Relaxed surfaces of Mg4N2O (Fd-3m)

Miller indices refer to the conventional cell with roughly a = 8.7 Å. A slab's termination, or an adsorbate's site, needn't be the most stable one. Unless it was free, the lattice is the bulk crystal's, which may come from another functional.

A (100) slab (48 Mg, 24 N and 12 O atoms), relaxed in r2SCAN+rVV10:
84
Lattice="8.7935 0 0 0 8.7935 0 0 0 27.5102" pbc="T T F"
O 1.099 7.694 7.802
Mg 2.02 2.303 8.247
Mg 0.178 4.292 8.247
Mg 6.491 6.773 8.246
Mg 4.501 8.615 8.246
Mg 8.636 0.156 8.308
N 0.001 2.277 8.313
N 2.197 4.319 8.313
Mg 2.355 6.439 8.308
N 4.475 6.597 8.311
N 6.517 8.792 8.311
Mg 6.832 1.96 8.443
Mg 4.16 4.635 8.443
O 3.317 1.12 9.313
O 7.674 5.476 9.313
Mg 6.693 0.104 10.416
Mg 8.688 2.098 10.418
Mg 2.304 4.497 10.418
Mg 4.298 6.491 10.416
N 8.752 0.038 10.5
N 6.584 2.207 10.462
N 4.408 4.389 10.462
N 2.24 6.557 10.5
Mg 0.153 6.746 10.464
Mg 2.045 8.643 10.464
Mg 4.506 2.311 10.565
Mg 6.486 4.284 10.565
O 1.099 3.298 11.606
O 5.496 7.694 11.606
Mg 2.085 6.713 12.544
Mg 0.114 8.675 12.544
N 2.197 0.005 12.63
Mg 6.476 2.313 12.564
Mg 4.516 4.282 12.564
N 0.002 6.59 12.63
N 4.39 2.199 12.655
N 6.602 4.396 12.655
Mg 4.267 0.112 12.765
Mg 2.302 2.077 12.777
Mg 8.689 4.518 12.777
Mg 6.725 6.483 12.765
O 7.679 1.099 13.755
O 3.313 5.496 13.755
Mg 2.302 0.121 14.733
Mg 4.267 2.086 14.745
Mg 6.725 4.509 14.745
Mg 8.689 6.474 14.733
N 4.39 0 14.855
N 2.197 2.193 14.88
N 0.002 4.402 14.88
N 6.602 6.595 14.855
Mg 4.516 6.71 14.946
Mg 6.476 8.678 14.946
Mg 0.114 2.316 14.966
Mg 2.085 4.279 14.966
O 5.496 3.298 15.904
O 1.099 7.694 15.905
Mg 6.486 6.708 16.945
Mg 4.506 8.681 16.945
N 8.752 2.16 17.01
Mg 2.045 2.349 17.046
Mg 0.153 4.246 17.046
N 2.24 4.435 17.01
N 4.408 6.603 17.048
N 6.584 8.785 17.048
Mg 8.688 0.1 17.092
Mg 6.693 2.094 17.094
Mg 4.298 4.501 17.094
Mg 2.304 6.495 17.092
O 3.317 1.079 18.197
O 7.674 5.516 18.197
Mg 6.832 0.238 19.067
Mg 4.16 6.357 19.067
Mg 8.636 2.042 19.202
N 6.517 2.2 19.199
N 4.475 4.395 19.199
Mg 2.355 4.553 19.202
N 2.197 6.673 19.197
N 0.001 8.715 19.197
Mg 4.501 2.376 19.264
Mg 6.491 4.219 19.264
Mg 0.178 6.7 19.263
Mg 2.02 8.689 19.263
O 1.099 3.298 19.708

A (100) slab (48 Mg, 24 N and 12 O atoms), relaxed in r2SCAN+rVV10 with the first 28 atoms held:
84
Lattice="6.2179 0 0 0 12.4358 0 0 0 26.5225" pbc="T T F"
Mg 1.712 4.663 11.557
Mg 4.506 4.663 11.557
Mg 1.712 10.881 11.557
Mg 4.506 10.881 11.557
N 3.109 0 11.668
N 3.109 3.109 11.668
N 3.109 6.218 11.668
N 3.109 9.327 11.668
Mg 1.712 1.554 11.78
Mg 4.506 1.554 11.78
Mg 1.712 7.772 11.78
Mg 4.506 7.772 11.78
O 0 4.663 12.767
O 0 10.881 12.767
Mg 3.109 0.158 13.755
Mg 3.109 2.951 13.755
Mg 3.109 6.376 13.755
Mg 3.109 9.169 13.755
N 1.554 1.554 13.867
N 4.663 1.554 13.867
N 1.554 7.772 13.867
N 4.663 7.772 13.867
Mg 0 0.158 13.978
Mg 0 2.951 13.978
Mg 0 6.376 13.978
Mg 0 9.169 13.978
O 3.109 4.663 14.966
O 3.109 10.881 14.966
Mg 1.359 1.554 7.24
Mg 4.859 1.554 7.24
Mg 1.359 7.772 7.24
Mg 4.859 7.772 7.24
N 0 0.046 7.288
N 0 3.063 7.288
N 0 6.264 7.288
N 0 9.281 7.288
Mg 1.283 4.663 7.377
Mg 4.935 4.663 7.377
Mg 1.283 10.881 7.377
Mg 4.935 10.881 7.377
O 3.109 1.554 8.328
O 3.109 7.772 8.328
Mg 0 3.25 9.407
N 1.544 4.663 9.45
N 4.674 4.664 9.45
Mg 0 6.077 9.407
Mg 0 9.468 9.407
N 1.544 10.881 9.45
N 4.674 10.881 9.45
Mg 0 12.295 9.407
Mg 3.109 3.274 9.566
Mg 3.109 6.053 9.566
Mg 3.109 9.492 9.566
Mg 3.109 12.271 9.566
O 0.001 1.554 10.565
O 6.217 7.772 10.565
Mg 1.308 1.554 15.952
N 6.17 3.146 16.036
N 0.048 6.181 16.036
Mg 4.91 7.772 15.952
N 0.048 9.364 16.036
N 6.17 12.399 16.036
Mg 1.414 4.607 16.142
Mg 4.804 4.72 16.142
Mg 4.804 10.825 16.142
Mg 1.414 10.938 16.142
Mg 4.805 1.554 16.177
Mg 1.413 7.772 16.177
O 2.918 1.554 17.043
O 3.3 7.772 17.043
Mg 6.109 3.278 18.209
N 1.631 4.509 18.225
N 4.587 4.818 18.225
Mg 0.109 6.049 18.209
Mg 0.109 9.496 18.209
N 4.587 10.727 18.225
N 1.631 11.036 18.225
Mg 6.109 12.267 18.209
Mg 3.259 3.189 18.265
Mg 2.959 6.138 18.265
Mg 2.959 9.407 18.265
Mg 3.259 12.356 18.265
O 5.136 1.554 18.475
O 1.082 7.772 18.475

A (311) slab (32 Mg, 16 N and 8 O atoms), relaxed in r2SCAN+rVV10 with the first 22 atoms held:
56
Lattice="6.2179 0 0 -3.109 10.3113 0 0 0 24.9253" pbc="T T F"
N 0 2.812 10.575
N 3.109 2.812 10.575
N 1.554 7.968 10.575
O -1.554 6.093 10.906
Mg 1.554 4.123 11.07
Mg 4.663 4.028 11.271
Mg 0.158 9.326 11.339
Mg 2.951 9.326 11.339
N 4.663 0.469 11.901
Mg -0.158 1.922 12.463
Mg 3.267 1.922 12.463
Mg 1.554 7.22 12.53
Mg -1.554 7.125 12.731
O 1.554 5.156 12.895
N 4.663 3.281 13.226
N 0 8.436 13.226
N 3.109 8.436 13.226
O 1.554 1.406 13.558
Mg 1.554 9.748 13.721
Mg -1.554 9.652 13.923
Mg -0.158 4.639 13.99
Mg 3.267 4.639 13.99
Mg 3.208 1.203 7.335
Mg -1.554 6.338 7.432
Mg 1.55 6.413 7.56
N 1.728 2.295 7.89
O 4.712 4.466 7.958
N -0.048 7.579 7.952
N 3.146 7.568 7.968
O 4.409 0.388 8.52
Mg -1.57 8.822 8.496
Mg 0.203 3.638 8.555
Mg 1.544 8.784 8.581
Mg 3 3.776 8.662
N 1.556 5.174 9.217
Mg 1.56 1.558 9.82
Mg 0.133 6.59 9.833
Mg 2.966 6.612 9.844
Mg 4.662 1.51 10.097
O -1.576 9.824 10.288
N -1.537 6.066 14.572
Mg 3.277 7.534 15.112
Mg -0.161 7.559 15.133
Mg 4.592 2.479 15.269
Mg 1.588 2.373 15.431
O 4.565 0.424 15.646
N 3.03 3.774 15.841
O 1.559 6.906 15.855
N -1.575 8.898 15.892
N -0.022 3.769 16.078
Mg 4.586 4.968 16.274
Mg 1.564 5.066 16.317
Mg -3.009 10.168 16.542
Mg -0.291 10.267 16.64
N 1.382 1.229 17.181
Mg 0.403 2.748 17.755

A (111) slab (48 Mg, 24 N and 12 O atoms), relaxed in r2SCAN+rVV10:
84
Lattice="6.2179 0 0 0 10.7697 0 0 0 29.5507" pbc="T T F"
N 4.663 2.75 7.201
O 4.663 9.922 8.291
Mg 4.663 1.108 8.364
Mg 3.258 3.501 8.413
Mg 6.069 3.501 8.413
O 1.554 4.432 8.546
Mg 1.554 6.299 8.645
Mg 0.027 8.968 8.616
Mg 3.082 8.968 8.616
Mg 1.554 0.952 8.766
Mg 4.663 6.221 8.764
N 0.013 7.2 9.647
N 3.096 7.2 9.647
N 1.554 9.851 9.624
N 3.118 1.791 9.709
N 6.208 1.791 9.709
N 4.663 4.481 9.748
Mg 4.663 2.68 10.73
Mg 1.554 8.089 10.784
Mg 0.106 0.118 10.9
Mg 3.003 0.118 10.9
Mg 1.554 2.598 10.852
Mg 3.236 5.401 10.918
Mg 6.091 5.401 10.918
Mg 4.663 7.911 10.935
O 4.663 9.847 11.636
O 1.554 4.511 11.702
N 1.554 0.885 12.206
N 4.663 6.294 12.211
O 1.554 8.076 12.844
O 4.663 2.691 12.865
Mg 0.157 1.711 13.552
Mg 2.952 1.711 13.552
Mg 4.663 4.658 13.573
Mg 3.264 7.085 13.571
Mg 6.063 7.085 13.571
Mg 1.554 10.057 13.554
Mg 1.554 4.489 13.732
Mg 4.663 9.87 13.706
N 1.554 2.692 14.775
N 3.112 5.387 14.783
N 6.215 5.387 14.783
N 4.663 8.077 14.775
N 3.112 10.768 14.768
N 6.215 10.768 14.768
Mg 1.554 0.896 15.819
Mg 4.663 6.284 15.845
Mg 4.663 0.727 15.978
Mg 0.157 3.674 15.999
Mg 2.952 3.674 15.999
Mg 1.554 6.097 15.997
Mg 3.264 9.07 15.98
Mg 6.063 9.07 15.98
O 4.663 2.693 16.686
O 1.554 8.078 16.707
N 1.554 4.5 17.345
N 4.663 9.861 17.34
O 1.554 0.874 17.849
O 4.663 6.308 17.915
Mg 4.663 8.243 18.616
Mg 3.236 10.754 18.633
Mg 6.091 10.754 18.633
Mg 1.554 2.787 18.699
Mg 0.106 5.267 18.651
Mg 3.003 5.267 18.651
Mg 4.663 2.705 18.821
Mg 1.554 8.066 18.767
N 4.663 0.904 19.803
N 3.118 3.594 19.842
N 6.208 3.594 19.842
N 1.554 6.303 19.927
N 0.013 8.955 19.904
N 3.096 8.955 19.904
Mg 1.554 4.433 20.785
Mg 4.663 9.934 20.787
Mg 0.027 7.186 20.935
Mg 3.082 7.186 20.935
Mg 1.554 9.855 20.906
O 1.554 0.953 21.005
Mg 3.258 1.884 21.138
Mg 6.069 1.884 21.138
Mg 4.663 4.277 21.186
O 4.663 6.232 21.259
N 4.663 2.635 22.35

A (310) slab (64 Mg, 32 N and 16 O atoms), relaxed in r2SCAN+rVV10 with the first 42 atoms held:
112
Lattice="8.7935 0 0 0 13.9037 0 0 0 24.9592" pbc="T T F"
Mg 8.682 6.186 10.565
Mg 4.508 13.138 10.565
O 5.496 2.781 10.706
N 6.595 6.257 10.706
O 7.694 9.733 10.706
N 6.595 13.209 10.706
Mg 4.508 6.327 10.847
Mg 8.682 13.279 10.847
Mg 2.087 1.531 11.331
Mg 2.31 8.483 11.331
N 0 1.39 11.402
N 4.397 8.342 11.402
Mg 6.707 1.249 11.472
Mg 6.484 8.201 11.472
Mg 0.111 3.405 11.956
Mg 4.285 10.357 11.956
O 3.298 0 12.097
N 2.198 3.476 12.097
O 1.099 6.952 12.097
N 2.198 10.428 12.097
Mg 4.285 3.546 12.238
Mg 0.111 10.498 12.238
Mg 6.484 5.702 12.721
Mg 6.707 12.654 12.721
N 4.397 5.561 12.792
N 0 12.513 12.792
Mg 2.31 5.421 12.862
Mg 2.087 12.372 12.862
Mg 8.682 0.625 13.346
Mg 4.508 7.577 13.346
N 6.595 0.695 13.487
O 7.694 4.171 13.487
N 6.595 7.647 13.487
O 5.496 11.123 13.487
Mg 4.508 0.766 13.628
Mg 8.682 7.718 13.628
Mg 2.31 2.922 14.112
Mg 2.087 9.874 14.112
N 4.397 2.781 14.182
N 0 9.733 14.182
Mg 6.484 2.64 14.253
Mg 6.707 9.592 14.253
Mg 6.332 3.018 7.229
Mg 6.858 9.97 7.229
Mg 2.499 2.584 7.287
N 4.336 3.05 7.267
Mg 1.898 9.535 7.287
N 0.06 10.002 7.267
Mg 4.529 4.906 7.882
N 6.539 4.942 7.919
N 6.651 11.894 7.919
Mg 8.661 11.858 7.882
Mg 8.524 5.065 8.122
Mg 4.666 12.017 8.122
O 7.334 1.664 8.218
O 5.856 8.616 8.218
Mg 6.747 6.911 8.617
Mg 6.443 13.863 8.617
N 4.313 0.001 8.685
N 0.083 6.953 8.685
Mg 2.341 0.046 8.786
Mg 2.056 6.998 8.786
Mg 4.362 2.007 9.088
Mg 0.034 8.959 9.088
N 2.1 2.024 9.175
N 2.297 8.975 9.175
O 3.298 5.575 9.341
O 1.098 12.527 9.341
Mg 0.01 2.171 9.437
Mg 4.387 9.123 9.437
Mg 2.066 4.005 10.048
N 0.001 4.183 9.982
Mg 6.675 4.298 9.953
Mg 2.33 10.957 10.048
N 4.396 11.135 9.982
Mg 6.515 11.25 9.953
O 1.092 1.447 14.81
Mg 4.29 4.73 14.807
N 2.167 4.893 14.83
O 3.305 8.399 14.81
Mg 0.106 11.682 14.807
N 2.23 11.845 14.83
Mg 0.111 4.971 15.026
Mg 4.286 11.923 15.026
Mg 6.458 0.175 15.576
Mg 2.176 6.902 15.612
Mg 6.732 7.126 15.576
Mg 2.221 13.854 15.612
N 4.352 0.056 15.664
N 0.045 7.008 15.664
Mg 4.644 2.094 16.195
N 6.75 2.089 16.238
O 5.745 5.517 16.194
N 6.44 9.041 16.238
Mg 8.546 9.046 16.195
O 7.445 12.468 16.194
Mg 8.758 2.159 16.394
Mg 4.432 9.111 16.394
Mg 6.844 3.967 16.923
Mg 2.152 4.266 16.891
Mg 6.346 10.919 16.923
Mg 2.245 11.218 16.891
N 0.085 4.152 16.989
N 4.311 11.104 16.989
O 3.966 3.624 17.18
O 0.43 10.576 17.18
Mg 0.504 6.135 17.499
N 2.53 6.305 17.519
Mg 3.893 13.087 17.499
N 1.866 13.257 17.519
Mg 4.317 5.511 17.57
Mg 0.079 12.463 17.57

A (100) slab (96 Mg, 48 N and 24 O atoms), relaxed in r2SCAN+rVV10:
168
Lattice="12.4358 0 0 0 12.4358 0 0 0 27.5102" pbc="T T F"
O 5.205 4.664 8.024
O 1.024 10.883 8.021
Mg 3.007 0.128 8.226
Mg 9.32 0.223 8.218
N 10.858 1.514 8.245
N 7.805 1.596 8.245
Mg 9.342 2.888 8.221
Mg 3.22 2.984 8.225
Mg 3.22 6.345 8.224
Mg 9.343 6.443 8.222
N 7.805 7.734 8.247
N 10.858 7.816 8.247
Mg 9.32 9.106 8.219
Mg 3.008 9.2 8.224
Mg 0.135 0.162 8.304
N 4.584 1.465 8.3
N 1.643 1.649 8.3
Mg 6.093 2.949 8.305
Mg 6.093 6.379 8.305
N 1.643 7.681 8.297
N 4.584 7.864 8.298
Mg 0.137 9.168 8.304
Mg 6.215 0.366 8.409
Mg 0.01 2.745 8.411
Mg 0.01 6.584 8.408
Mg 6.215 8.963 8.411
O 9.321 4.665 9.235
O 9.342 10.882 9.232
O 2.916 4.664 9.419
O 3.311 10.881 9.419
Mg 4.839 4.663 10.309
Mg 1.393 10.884 10.312
N 6.291 0 10.434
Mg 4.802 1.526 10.386
Mg 11.031 1.522 10.38
Mg 1.425 1.584 10.387
Mg 7.632 1.585 10.379
N 12.367 3.11 10.438
N 12.371 6.218 10.434
Mg 1.426 7.743 10.383
Mg 7.631 7.741 10.382
Mg 4.802 7.8 10.385
Mg 11.033 7.806 10.381
N 6.288 9.327 10.438
N 0.004 0.039 10.454
N 6.227 3.071 10.457
Mg 7.57 4.667 10.536
N 6.225 6.257 10.454
N 0.008 9.289 10.456
Mg 7.657 10.881 10.546
Mg 11.098 10.881 10.529
Mg 1.317 4.663 10.557
Mg 11 4.667 10.552
Mg 4.905 10.885 10.563
O 3.114 1.552 11.589
O 9.331 1.553 11.561
O 3.114 7.771 11.586
O 9.332 7.771 11.564
Mg 6.191 3.28 12.51
Mg 12.4 3.269 12.547
Mg 6.19 6.048 12.508
Mg 12.402 6.059 12.544
Mg 0.044 9.499 12.51
Mg 6.256 9.487 12.547
Mg 0.042 12.266 12.508
Mg 6.258 12.277 12.544
N 1.519 4.663 12.633
N 4.646 4.662 12.583
N 7.763 4.67 12.629
N 10.852 4.67 12.641
N 1.583 10.889 12.597
N 4.707 10.888 12.645
N 7.81 10.881 12.628
N 10.901 10.881 12.616
Mg 3.105 3.279 12.719
Mg 3.105 6.038 12.715
Mg 3.122 9.507 12.717
Mg 3.123 12.268 12.746
Mg 9.306 3.274 12.752
Mg 9.306 6.066 12.78
Mg 9.357 9.481 12.752
Mg 9.357 12.273 12.751
O 6.232 1.548 13.729
O 12.432 1.553 13.729
O 0 7.766 13.728
O 6.228 7.77 13.728
Mg 1.712 4.653 14.703
Mg 4.503 4.653 14.682
Mg 7.933 4.671 14.734
Mg 10.697 4.671 14.744
Mg 1.738 10.887 14.712
Mg 4.503 10.888 14.732
Mg 7.953 10.872 14.713
Mg 10.744 10.871 14.704
N 3.111 3.11 14.815
N 9.322 3.093 14.818
N 3.111 6.203 14.825
N 3.118 9.311 14.798
N 9.342 9.327 14.832
N 9.342 12.424 14.844
Mg 1.733 1.541 14.941
Mg 4.496 1.543 14.941
Mg 7.937 1.544 14.922
Mg 10.728 1.55 14.922
N 9.322 6.211 14.89
Mg 1.722 7.764 14.901
Mg 4.507 7.762 14.901
N 3.118 12.426 14.874
Mg 7.948 7.764 14.96
Mg 10.716 7.758 14.959
O 0 4.677 15.886
O 6.209 4.676 15.883
O 0.01 10.896 15.882
O 6.238 10.896 15.885
Mg 9.335 0.155 16.933
Mg 3.115 2.945 16.905
Mg 9.329 2.91 16.896
Mg 3.115 6.371 16.913
Mg 3.114 9.126 16.875
Mg 9.336 9.164 16.923
N 7.778 1.548 17.024
N 1.523 1.603 16.998
N 4.706 1.601 16.998
N 10.887 1.553 17.024
N 1.561 7.766 17.011
N 4.668 7.767 17.01
N 7.738 7.826 17.009
N 10.928 7.821 17.008
Mg 0.015 0.165 17.059
Mg 3.114 0.212 17.15
Mg 6.216 0.164 17.061
Mg 0.001 2.991 17.091
Mg 6.225 2.99 17.089
Mg -0.001 6.383 17.06
Mg 6.229 6.384 17.058
Mg 0.017 9.21 17.088
Mg 6.215 9.21 17.09
Mg 9.33 6.439 17.181
O 9.331 4.468 18.101
O 3.116 10.684 18.077
O 3.114 4.651 18.192
O 9.333 10.871 18.204
Mg 1.205 7.801 19.041
Mg 5.025 7.801 19.041
Mg 1.406 1.487 19.146
Mg 4.821 1.485 19.147
Mg 7.411 1.582 19.05
Mg 11.253 1.583 19.05
N 6.235 3.179 19.212
N 12.429 3.18 19.214
Mg 1.328 4.664 19.212
Mg 4.901 4.664 19.209
N 0.05 6.185 19.159
N 6.179 6.184 19.156
Mg 7.614 7.709 19.154
Mg 11.051 7.709 19.154
N 0.033 9.4 19.211
N 6.197 9.399 19.213
Mg 7.536 10.881 19.216
Mg 11.13 10.881 19.216
N 6.26 12.401 19.159
N 12.404 12.402 19.157
Mg 7.661 4.787 19.264
Mg 11.003 4.788 19.265
Mg 1.46 11.014 19.258
Mg 4.771 11.012 19.26
O 3.113 0.563 19.427
O 9.333 6.81 19.427
